Relaxed structures from a DFT study of interstitial O near the interface of amorphous Al2O3 on amorphous InGaZn4O7

They can include metastable forms and reference structures, such as a clean host or a free molecule. Learned potentials proposed many of the starting structures, and made any amorphous part.

A periodic cell (Al52Ga11In11O156Zn44), relaxed in r2SCAN:
274
Lattice="11 0 0 0 11 0 0 0 25.5228" pbc="T T T"
O 2.185 0.33 0
Al 3.624 1.366 0.05
Zn 3.597 4.419 0.044
Zn 0.564 1.331 0.232
O 5.557 3.941 0.164
O 8.56 7.751 0.165
Al 10.689 4.59 0.391
Zn 2.256 6.975 0.395
Zn 10.516 7.905 0.448
Zn 5.091 8.635 0.376
Ga 6.644 0.501 0.518
O 7.005 9.731 0.586
In 7.543 5.808 0.654
O 3.215 8.847 0.802
Zn 8.623 2.3 1.419
O 6.011 7.196 1.423
O 3.002 5.604 1.455
O 3.977 1.874 1.71
O 10.422 1.554 1.851
O 6.883 1.365 2.123
O 7.772 3.978 2.073
O 0.883 7.607 2.101
In 7.754 8.447 2.12
O 10.858 4.485 2.179
In 5.715 3.2 2.276
Zn 4.47 6.523 2.395
Zn 1.37 5.708 2.602
O 8.697 6.599 2.564
Zn 2.372 8.901 2.647
Zn 10.739 10.89 2.812
O 9.55 9.363 2.953
O 1.688 10.684 3.042
Ga 3.064 0.955 3.057
Zn 0.34 2.773 3.181
O 4.886 4.88 3.33
Zn 10.491 7.683 3.537
In 8.957 4.82 3.644
O 3.806 7.909 3.635
O 6.96 9.579 3.653
O 2.174 2.435 3.807
O 4.416 10.983 3.826
Zn 6.323 0.62 3.852
O 5.497 2.513 4.388
O 1.968 5.461 4.462
Zn 5.276 8.955 4.452
Ga 8.657 10.013 4.601
O 10.21 3.358 4.723
In 3.445 3.841 4.672
O 10.296 0.16 4.8
Zn 5.75 5.756 4.842
O 0.937 8.371 4.854
O 9.972 6.298 5.043
Zn 2.619 7.299 5.09
O 7.577 5.02 5.279
Zn 1.024 10.315 5.252
O 7.68 0.436 5.354
O 6.364 7.388 5.579
Zn 4.321 0.534 5.7
In 0.393 4.818 5.758
O 8.937 8.634 5.792
Zn 9.452 1.581 5.907
Ga 8.14 6.862 5.919
O 4.661 4.664 6.103
O 2.469 0.249 6.185
In 6.469 3.244 6.178
O 5.075 9.763 6.215
In 10.764 7.939 6.609
O 1.859 3.58 6.663
O 3.284 7.728 6.843
Zn 6.667 10.795 6.913
O 5.425 1.461 7.045
Zn 1.548 1.655 7.021
O 8.221 2.472 7.133
Zn 5.383 8.157 7.257
O 0.603 6.16 7.436
O 0.791 9.516 7.433
Zn 2.858 9.603 7.404
O 10.734 1.491 7.587
O 8.765 6.893 7.736
Zn 4.698 5.114 7.987
O 6.267 4.035 8.211
Zn 2.375 6.792 8.232
O 6.784 9.599 8.425
Zn 9.722 2.87 8.531
Ga 1.996 3.838 8.524
O 5.609 6.755 8.544
Zn 4.256 1.182 8.57
Zn 0.07 10.846 8.628
Zn 7.007 2.335 8.772
O 2.595 2.127 8.903
Zn 7.313 5.625 8.855
Zn 10.26 5.722 8.938
O 3.875 10.298 8.928
O 3.135 5.122 9.141
In 8.381 8.503 9.177
O 8.809 4.472 9.331
O 0.413 4.004 9.411
O 9.544 10.149 9.69
O 5.703 1.39 9.93
O 2.367 7.739 9.851
O 8.572 2.038 10.049
Zn 5.716 10.221 10.063
O 10.43 7.16 10.23
O 1.188 10.975 10.244
O 7.537 7.069 10.43
Zn 5.532 7.283 10.399
In 2.861 9.613 10.694
Ga 8.579 0.378 10.822
In 2.155 1.703 10.98
Ga 1.073 7.272 11.039
Ga 8.434 3.678 11.086
Zn 3.465 5.115 11.223
O 6.611 3.916 11.326
O 4.779 8.846 11.256
O 7.204 10.337 11.326
Ga 5.428 2.479 11.374
Zn 0.417 4.397 11.369
Zn 10.809 10.009 11.409
O 3.728 3.194 11.569
Zn 8.991 6.935 11.738
O 3.475 0.32 11.835
O 9.615 4.942 11.827
O 4.939 6.141 11.936
O 1.694 5.777 12.028
O 1.194 8.814 12.035
O 9.797 0.442 12.184
O 0.757 2.676 12.175
O 9.397 8.641 12.633
O 8.456 2.637 12.826
Zn 6.479 5.32 12.752
Zn 4.718 7.832 12.985
Zn 7.731 9.544 13.004
O 5.648 1.617 13.102
Ga 10.198 2.007 13.14
Al 4.148 0.506 13.424
O 8.007 6.22 13.616
Zn 0.006 8.57 13.675
Zn 9.662 5.257 13.786
O 2.992 7.503 13.87
Zn 4.293 3.287 13.97
Al 1.965 6.06 14.008
Ga 7.115 2.45 14.06
O 6.324 8.246 14.137
Zn 1.617 2.638 14.169
O 2.708 4.426 14.207
O 0.184 6.652 14.199
O 6.176 4.085 14.305
O 4.23 9.925 14.298
O 0.25 1.21 14.379
O 3.262 1.622 14.374
O 10.469 3.671 14.378
O 7.184 10.576 14.574
O 1.235 9.588 14.829
Al 2.853 8.885 14.94
Al 7.589 7.278 14.996
Al 5.782 9.687 15.251
Al 0.365 10.966 15.529
O 7.807 1.862 15.671
O 9.089 7.789 15.838
Al 8.129 0.159 15.905
O 9.704 10.389 15.903
O 4.362 5.724 16.03
O 1.771 5.991 15.955
Al 0.124 6.702 16.04
O 4.538 3.276 16.082
Al 10.703 3.742 16.099
Al 2.941 4.466 16.123
Al 5.881 4.747 16.05
O 1.46 3.251 16.228
O 6.9 6.321 16.298
O 5.261 0.067 16.49
O 10.041 5.384 16.547
O 3.181 8.402 16.597
O 6.442 8.898 16.716
Al 4.721 1.715 16.872
O 7.372 4.075 16.948
Al 9.736 8.964 16.963
O 0.866 0.493 17.051
O 0.327 8.182 17.079
O 9.826 2.785 17.225
Al 3.536 6.514 17.439
Al 1.558 1.978 17.486
Al 7.899 2.442 17.481
Al 8.441 5.375 17.491
O 7.737 0.09 17.669
O 3.244 1.513 17.846
Al 1.917 8.658 17.845
O 3.069 4.733 17.919
Al 6.436 7.512 17.868
O 6.059 2.171 17.99
Al 6.076 10.314 17.966
O 4.999 6.685 18.494
O 7.767 6.598 18.627
O 2.395 7.187 18.634
O 9.448 9.464 18.651
O 2.242 10.056 18.843
O 1.047 2.937 18.876
O 9.201 4.608 19.042
O 8.711 1.934 19.116
Al 10.152 3.075 19.079
O 5.988 8.919 19.093
Al 8.917 0.175 19.234
Al 3.303 0.412 19.256
O 5.073 0.225 19.352
Al 2.45 4.152 19.434
O 6.028 4.407 19.366
Al 5.425 2.731 19.51
O 3.719 2.914 20.071
O 1.147 5.273 20.097
Al 5.23 5.914 20.095
O 0.739 8.444 20.138
Al 10.019 8.588 20.063
Al 8.366 5.685 20.167
O 10.664 0.258 20.253
Al 2.025 6.959 20.346
Al 1.2 10.159 20.428
O 9.424 7.059 20.477
O 6.738 4.867 20.606
Al 5.001 8.67 20.555
O 7.744 10.814 20.558
O 3.609 5.525 20.657
O 2.425 0.439 20.81
Al 6.102 0.358 20.938
O 10.536 3.032 20.932
O 3.276 8.344 20.986
O 5.807 2.088 21.101
O 5.81 7.223 21.194
Al 0.601 4.329 21.452
Al 10.738 1.434 21.672
O 9.538 9.221 21.665
O 5.248 10 21.673
Al 4.154 2.655 21.856
O 2.224 3.734 22.09
O 8.536 5.604 22.069
O 1.838 6.636 22.152
Al 9.075 7.35 22.21
Al 8.403 10.497 22.232
O 0.938 10.096 22.38
O 9.227 1.138 22.522
Al 3.307 5.343 22.522
Al 2.325 0.337 22.608
O 3.929 1.164 22.809
O 4.709 4.08 22.824
Al 2.973 8.075 22.765
O 6.814 0.366 22.949
O 1.04 1.636 22.963
O 10.858 4.758 23.021
O 7.641 7.979 22.985
Al 5.976 7.253 23.057
O 4.214 6.843 23.181
O 10.466 7.521 23.309
O 7.582 3.407 23.388
Al 9.006 4.586 23.376
Al 10.62 9.342 23.408
Al 5.036 10.577 23.398
Al 7.895 1.683 23.543
O 3.245 9.851 23.508
Al 0.843 6.363 23.687
Al 1.627 3.293 23.818
O 8.954 9.974 23.912
Al 6.058 4.241 23.97
O 2.298 5.113 24.113
O 5.759 8.89 24.095
O 6.558 5.904 24.169
O 1.944 7.872 24.25
Al 7.699 8.894 24.558
O 3.018 2.762 24.791
Al 2.126 9.576 25.036
O 5.051 0.424 25.09
O 0.3 9.556 25.118
O 0.405 3.166 25.171
O 9.086 4.733 25.157
O 8 1.487 25.269
O 0.349 6.151 25.453

A periodic cell (Al52Ga11In11O156Zn44, charge +1, net moment 1 μB), relaxed in r2SCAN:
274
Lattice="11 0 0 0 11 0 0 0 25.5228" pbc="T T T"
O 2.193 0.324 0.021
Al 3.639 1.35 0.055
Zn 0.552 1.329 0.19
Zn 3.356 4.388 0.165
O 8.533 7.715 0.178
O 5.337 4.095 0.328
Al 10.67 4.577 0.349
Zn 2.204 7.006 0.419
Zn 10.492 7.913 0.395
Zn 5.088 8.625 0.39
Ga 6.71 0.49 0.498
In 7.535 5.804 0.643
O 6.989 9.704 0.593
O 3.211 8.848 0.809
Zn 8.632 2.32 1.426
O 2.905 5.641 1.526
O 6.007 7.19 1.47
O 3.941 1.882 1.721
O 10.455 1.581 1.855
O 7.748 4.012 2.044
O 6.865 1.403 2.089
O 0.842 7.642 2.095
In 7.737 8.453 2.133
O 10.815 4.481 2.15
In 5.672 3.221 2.302
Zn 4.446 6.506 2.395
Zn 1.273 5.745 2.633
O 8.726 6.645 2.627
Zn 2.358 8.903 2.635
Zn 10.716 10.909 2.788
O 9.525 9.395 2.967
Ga 3.043 0.965 3.062
O 1.671 10.683 3.076
Zn 0.326 2.791 3.187
O 4.824 4.883 3.386
Zn 10.445 7.689 3.524
In 8.928 4.829 3.643
O 3.789 7.914 3.645
O 6.948 9.618 3.67
Zn 6.324 0.632 3.823
O 2.153 2.439 3.835
O 4.401 10.996 3.841
O 5.549 2.49 4.379
Zn 5.26 8.961 4.432
O 1.905 5.497 4.492
Ga 8.661 10.028 4.612
O 10.178 3.374 4.728
In 3.362 3.885 4.705
O 10.294 0.18 4.804
Zn 5.708 5.768 4.874
O 0.914 8.382 4.857
O 9.93 6.316 5.091
Zn 2.6 7.329 5.101
Zn 1.049 10.336 5.173
O 7.541 5.025 5.276
O 7.696 0.463 5.375
O 6.337 7.396 5.609
Zn 4.31 0.545 5.705
In 0.34 4.834 5.789
O 8.903 8.662 5.827
Zn 9.437 1.573 5.925
Ga 8.121 6.87 5.929
O 4.643 4.625 6.126
O 2.457 0.24 6.189
In 6.461 3.241 6.156
O 5.092 9.776 6.199
In 10.744 7.964 6.604
O 1.828 3.587 6.657
O 3.306 7.758 6.862
Zn 6.665 10.806 6.912
O 5.416 1.462 7.05
Zn 1.529 1.654 7.008
O 8.204 2.478 7.152
Zn 5.369 8.198 7.28
O 0.59 6.19 7.448
Zn 2.793 9.618 7.437
O 0.78 9.502 7.479
O 10.708 1.496 7.578
O 8.726 6.889 7.753
Zn 4.694 5.098 7.998
O 6.29 4.054 8.206
Zn 2.362 6.795 8.229
O 6.716 9.549 8.405
Ga 1.993 3.83 8.522
O 5.606 6.747 8.527
Zn 4.246 1.187 8.583
Zn 9.743 2.882 8.563
Zn 0.056 10.854 8.635
Zn 7.011 2.35 8.783
O 2.564 2.104 8.873
Zn 7.324 5.632 8.86
O 3.868 10.294 8.93
Zn 10.259 5.739 8.95
O 3.128 5.124 9.124
In 8.361 8.503 9.185
O 8.809 4.48 9.343
O 0.405 4.01 9.401
O 9.511 10.16 9.659
O 5.715 1.393 9.922
O 2.365 7.729 9.856
O 8.571 2.048 10.058
Zn 5.685 10.219 10.074
O 10.418 7.168 10.248
O 1.165 10.969 10.253
O 7.522 7.056 10.423
Zn 5.515 7.256 10.399
In 2.841 9.601 10.702
Ga 8.564 0.38 10.807
In 2.152 1.694 10.98
Ga 1.069 7.266 11.049
Ga 8.427 3.678 11.113
Zn 3.46 5.103 11.24
O 4.775 8.829 11.238
O 6.603 3.913 11.322
O 7.202 10.305 11.291
Ga 5.416 2.478 11.38
Zn 0.416 4.396 11.372
Zn 10.782 9.99 11.415
O 3.709 3.181 11.465
O 3.508 0.308 11.793
O 9.614 4.937 11.832
Zn 8.973 6.938 11.75
O 4.942 6.135 11.939
O 1.699 5.769 12.026
O 1.192 8.815 12.034
O 0.722 2.66 12.144
O 9.763 0.426 12.18
O 9.409 8.658 12.622
Zn 6.474 5.297 12.77
O 8.452 2.64 12.86
Zn 4.75 7.837 12.991
Zn 7.745 9.578 13.011
O 5.65 1.616 13.101
Ga 10.185 1.989 13.131
Al 4.138 0.523 13.401
O 8.013 6.232 13.589
Zn 0.011 8.577 13.692
Zn 9.671 5.266 13.794
O 3.012 7.522 13.852
Al 2.004 6.062 14.017
Ga 7.118 2.413 14.105
Zn 1.581 2.677 14.143
Zn 4.322 3.254 14.075
O 6.361 8.322 14.085
O 2.728 4.416 14.2
O 0.212 6.659 14.2
O 3.205 1.656 14.263
O 6.194 4.066 14.32
O 4.243 9.971 14.313
O 0.226 1.223 14.384
O 10.514 3.701 14.389
O 7.218 10.645 14.579
O 1.25 9.611 14.819
Al 2.87 8.906 14.926
Al 7.586 7.307 14.964
Al 5.802 9.759 15.245
Al 0.384 10.987 15.541
O 7.816 1.886 15.745
O 9.085 7.801 15.809
O 9.726 10.405 15.929
Al 8.145 0.176 15.956
O 4.345 5.681 15.986
O 1.808 5.991 15.952
Al 0.173 6.705 16.035
O 4.6 3.235 16.141
Al 10.758 3.754 16.112
Al 2.954 4.434 16.131
Al 5.904 4.771 16.052
O 1.496 3.24 16.246
O 6.816 6.371 16.211
O 5.337 0.15 16.54
O 10.11 5.398 16.583
O 3.207 8.4 16.568
O 6.417 8.897 16.679
Al 9.747 8.952 16.95
O 0.917 0.526 17.046
O 7.406 4.144 16.976
Al 4.846 1.775 17.099
O 0.35 8.181 17.053
O 9.852 2.845 17.25
Al 3.537 6.48 17.4
Al 1.622 1.988 17.532
Al 7.965 2.509 17.524
Al 8.568 5.339 17.555
O 7.755 0.024 17.706
Al 6.441 7.446 17.782
Al 1.945 8.643 17.814
O 3.296 1.535 17.935
O 3.068 4.718 17.915
Al 6.103 10.24 17.962
O 6.173 2.326 18.196
O 5.052 6.524 18.414
O 7.803 6.59 18.559
O 2.451 7.192 18.613
O 9.48 9.406 18.647
O 2.248 10.029 18.819
O 1.097 2.928 18.93
O 8.783 1.883 19.108
Al 10.197 3.045 19.117
O 9.178 4.553 19.111
O 5.975 8.809 19.053
Al 8.963 0.12 19.238
Al 3.35 0.338 19.241
O 5.111 0.127 19.309
Al 2.524 4.182 19.481
Al 5.767 3.089 19.718
Al 10.03 8.469 20.027
O 3.968 3.109 20.109
O 6.469 4.687 20.065
O 1.14 5.292 20.055
Al 5.198 5.923 20.07
O 0.754 8.395 20.113
O 10.712 0.227 20.221
Al 8.194 5.617 20.163
Al 2.038 6.957 20.32
Al 1.215 10.123 20.404
O 9.379 6.959 20.455
O 7.768 10.758 20.544
O 3.564 5.588 20.614
Al 5.042 8.652 20.557
Al 6.129 0.332 20.835
O 2.475 0.411 20.784
O 10.529 2.994 20.966
O 3.315 8.354 20.974
O 5.935 2.052 21.145
O 5.853 7.16 21.169
Al 0.573 4.345 21.395
O 9.554 9.137 21.62
Al 10.778 1.372 21.661
O 5.312 9.991 21.658
Al 4.308 2.624 21.851
O 2.168 3.769 22.032
O 8.366 5.596 22.054
O 1.842 6.661 22.137
Al 9.045 7.326 22.174
Al 8.403 10.375 22.216
O 0.983 10.046 22.347
O 9.339 0.919 22.534
Al 3.253 5.348 22.486
Al 2.384 0.309 22.574
Al 2.979 8.082 22.75
O 3.989 1.149 22.781
O 4.641 4.122 22.799
O 1.101 1.597 22.941
O 10.845 4.854 22.941
O 6.901 0.236 23.037
O 8.107 3.176 22.97
O 7.62 7.967 22.964
O 4.21 6.829 23.146
Al 5.97 7.226 23.055
Al 9.094 4.66 23.313
O 10.442 7.489 23.299
Al 10.642 9.311 23.376
Al 5.107 10.573 23.393
O 3.278 9.855 23.507
Al 8.048 1.492 23.618
Al 0.844 6.366 23.665
Al 1.659 3.251 23.754
O 6.961 3.039 23.927
O 8.984 9.864 23.91
Al 5.752 4.335 24.143
O 2.267 5.092 24.093
O 5.751 8.85 24.108
O 6.512 5.893 24.206
O 1.956 7.867 24.245
Al 7.684 8.862 24.554
O 3.037 2.742 24.766
Al 2.14 9.58 25.024
O 5.093 0.444 25.096
O 0.408 3.169 25.104
O 9.061 4.721 25.099
O 0.317 9.55 25.094
O 8.251 1.288 25.345
O 0.331 6.147 25.438

A periodic cell (Al52Ga11In11O156Zn44), relaxed in r2SCAN:
274
Lattice="11 0 0 0 11 0 0 0 25.5228" pbc="T T T"
Zn 0.606 1.371 0.227
Zn 3.295 4.405 0.16
O 8.538 7.702 0.222
Al 10.604 4.599 0.341
Zn 5.07 8.674 0.337
Zn 2.206 7.015 0.424
Zn 10.498 7.889 0.427
Ga 6.635 0.506 0.489
O 5.302 4.297 0.628
O 6.99 9.719 0.573
In 7.464 5.738 0.838
O 3.197 8.865 0.802
O 5.929 7.181 1.375
Zn 8.607 2.257 1.466
O 2.883 5.649 1.543
O 3.941 1.863 1.676
O 10.432 1.55 1.862
O 6.841 1.324 2.134
O 0.807 7.636 2.111
In 7.71 8.447 2.123
O 7.71 3.89 2.156
O 10.747 4.505 2.156
Zn 4.435 6.493 2.417
In 5.647 3.12 2.474
Zn 1.24 5.728 2.627
O 8.474 6.542 2.631
Zn 2.358 8.912 2.637
Zn 10.709 10.886 2.819
Ga 3.031 0.958 3.026
O 9.507 9.354 2.979
O 1.658 10.686 3.032
Zn 0.316 2.799 3.167
O 4.83 4.884 3.433
Zn 10.496 7.737 3.604
O 3.767 7.904 3.637
In 8.91 4.795 3.687
O 6.924 9.532 3.689
Zn 6.312 0.511 3.824
O 2.154 2.459 3.78
O 4.383 10.966 3.789
O 5.4 2.44 4.499
O 1.887 5.489 4.48
Zn 5.205 8.96 4.473
Ga 8.642 10.008 4.626
O 10.197 3.366 4.739
O 10.277 0.16 4.811
In 3.345 3.877 4.753
Zn 5.706 5.774 4.919
O 0.92 8.398 4.886
O 9.921 6.32 5.028
Zn 2.587 7.305 5.097
O 7.65 0.428 5.35
O 7.539 5.007 5.333
Zn 1.029 10.351 5.266
Zn 4.348 0.644 5.647
O 6.357 7.403 5.619
In 0.334 4.846 5.788
O 8.932 8.653 5.834
Zn 9.44 1.581 5.916
Ga 8.133 6.873 5.939
O 2.495 0.314 6.143
In 6.444 3.254 6.226
O 4.625 4.652 6.162
O 5.003 9.798 6.222
O 1.838 3.608 6.653
In 10.761 7.994 6.659
O 3.292 7.729 6.833
Zn 6.631 10.803 6.915
Zn 1.544 1.668 7.023
O 5.439 1.466 7.092
O 8.213 2.469 7.143
Zn 5.397 8.18 7.276
Zn 2.947 9.649 7.329
O 0.583 6.196 7.44
O 0.839 9.57 7.412
O 10.731 1.51 7.585
O 8.762 6.904 7.755
Zn 4.693 5.119 8.037
Zn 2.378 6.817 8.226
O 6.259 4.035 8.256
O 6.752 9.583 8.405
Zn 9.716 2.885 8.532
Ga 1.991 3.853 8.521
Zn 4.25 1.198 8.592
O 5.606 6.762 8.559
Zn 0.091 10.867 8.625
Zn 7.004 2.327 8.788
O 2.579 2.136 8.882
Zn 7.308 5.633 8.873
Zn 10.245 5.742 8.95
O 3.875 10.313 8.927
O 3.112 5.143 9.151
In 8.355 8.52 9.192
O 8.804 4.48 9.336
O 0.402 4.023 9.394
O 9.549 10.158 9.657
O 2.359 7.749 9.848
O 5.709 1.384 9.951
O 8.577 2.049 10.059
Zn 5.699 10.23 10.065
O 10.429 7.174 10.242
O 1.182 10.988 10.249
O 7.534 7.074 10.439
Zn 5.528 7.287 10.411
In 2.855 9.62 10.679
Ga 8.584 0.377 10.796
In 2.162 1.711 10.974
Ga 1.075 7.282 11.044
Ga 8.433 3.686 11.095
Zn 3.468 5.118 11.233
O 6.613 3.918 11.335
O 4.772 8.852 11.251
O 7.229 10.301 11.283
Ga 5.425 2.487 11.383
Zn 0.416 4.412 11.354
Zn 10.803 10.007 11.399
O 3.72 3.195 11.505
Zn 8.989 6.952 11.744
O 3.493 0.322 11.809
O 9.616 4.947 11.823
O 4.941 6.145 11.948
O 1.699 5.785 12.027
O 1.2 8.829 12.031
O 0.735 2.679 12.138
O 9.781 0.436 12.174
O 9.41 8.661 12.631
Zn 6.48 5.316 12.758
O 8.459 2.649 12.86
Zn 4.74 7.849 12.981
Zn 7.749 9.583 12.999
O 5.653 1.622 13.111
Ga 10.193 2.001 13.116
Al 4.134 0.538 13.407
O 8.014 6.239 13.592
Zn 0.018 8.6 13.674
Zn 9.676 5.281 13.777
O 3.007 7.541 13.852
Zn 4.322 3.275 14.039
Al 1.995 6.084 13.989
Ga 7.12 2.43 14.095
Zn 1.59 2.695 14.117
O 6.351 8.32 14.089
O 2.739 4.445 14.185
O 0.206 6.681 14.185
O 3.213 1.674 14.283
O 6.192 4.079 14.31
O 4.236 9.985 14.317
O 0.231 1.241 14.377
O 10.528 3.717 14.358
O 7.224 10.632 14.579
O 1.246 9.622 14.82
Al 2.865 8.921 14.925
Al 7.59 7.318 14.952
Al 5.798 9.762 15.233
Al 0.377 0.002 15.527
O 7.797 1.888 15.742
O 9.071 7.828 15.82
O 1.806 6.018 15.929
O 9.724 10.425 15.928
Al 8.137 0.183 15.952
Al 5.897 4.778 16.035
O 4.361 5.724 15.971
Al 0.169 6.723 16.016
O 4.6 3.265 16.137
Al 10.76 3.768 16.079
Al 2.96 4.471 16.097
O 1.503 3.262 16.21
O 6.868 6.362 16.222
O 5.347 0.165 16.521
O 10.094 5.412 16.535
O 3.195 8.423 16.576
O 6.366 8.891 16.677
O 0.916 0.528 17.034
O 7.386 4.139 16.956
Al 9.748 8.974 16.951
Al 4.848 1.789 17.077
O 0.343 8.19 17.055
O 9.857 2.839 17.2
Al 3.537 6.52 17.385
Al 1.632 1.997 17.477
Al 7.96 2.527 17.511
Al 8.527 5.377 17.481
O 7.746 0.006 17.7
Al 6.449 7.461 17.786
Al 1.93 8.665 17.82
O 3.291 1.516 17.891
O 3.056 4.77 17.871
Al 6.087 10.241 17.95
O 6.166 2.322 18.198
O 5.053 6.553 18.409
O 7.798 6.592 18.557
O 2.447 7.216 18.616
O 9.492 9.43 18.65
O 2.211 10.048 18.841
O 1.104 2.956 18.859
O 9.19 4.562 19.022
O 8.794 1.895 19.071
Al 10.211 3.062 19.059
O 6.027 8.818 19.066
Al 8.947 0.137 19.223
Al 3.325 0.354 19.233
O 5.079 0.102 19.288
Al 2.497 4.201 19.407
Al 5.713 3.088 19.714
O 3.901 3.112 19.988
Al 10.028 8.496 20.037
O 6.477 4.669 20.05
O 1.167 5.295 20.07
Al 8.243 5.592 20.113
Al 5.232 5.928 20.054
O 0.755 8.416 20.161
O 10.679 0.238 20.253
Al 2.077 6.966 20.33
O 9.389 6.97 20.419
Al 1.194 10.153 20.43
O 7.753 10.819 20.541
O 3.604 5.602 20.598
Al 5.083 8.647 20.559
O 2.466 0.447 20.802
Al 6.092 0.354 20.813
O 10.559 3.012 20.884
O 3.366 8.338 20.975
O 5.78 2.039 21.126
O 5.917 7.154 21.169
Al 0.61 4.316 21.398
O 9.491 9.141 21.622
O 5.326 9.997 21.649
Al 10.739 1.434 21.654
Al 4.016 2.632 21.759
O 2.284 3.683 21.988
O 8.529 5.477 21.968
O 1.915 6.658 22.134
Al 9.116 7.251 22.155
Al 8.406 10.463 22.207
O 0.947 10.084 22.37
O 9.263 1.062 22.519
Al 3.313 5.336 22.471
Al 2.322 0.34 22.62
O 4.659 4.062 22.661
O 3.915 1.179 22.828
Al 3.041 8.051 22.76
O 1.031 1.65 22.929
O 6.861 0.295 23.025
O 0.112 4.713 23.023
Al 6.028 7.142 23.042
O 7.719 7.729 23.097
O 4.287 6.79 23.16
O 10.511 7.464 23.239
O 7.489 3.241 23.27
Al 10.632 9.283 23.375
Al 5.084 10.568 23.369
Al 8.343 4.782 23.522
O 3.29 9.823 23.474
Al 7.97 1.592 23.578
Al 0.884 6.314 23.646
Al 1.513 3.376 23.744
Al 5.939 3.955 23.781
O 8.955 9.874 23.875
O 6.669 5.565 24.021
O 2.361 5.13 24.079
O 5.817 8.801 24.056
O 1.995 7.851 24.24
Al 7.709 8.823 24.567
O 2.922 2.793 24.772
Al 2.135 9.57 24.998
O 5.036 0.347 25.082
O 0.308 9.505 25.084
O 0.365 3.181 25.186
O 8.963 4.747 25.182
O 8.085 1.421 25.304
O 5.695 3.104 25.326
O 2.193 0.338 25.43
O 0.336 6.136 25.427
Al 3.648 1.403 25.49
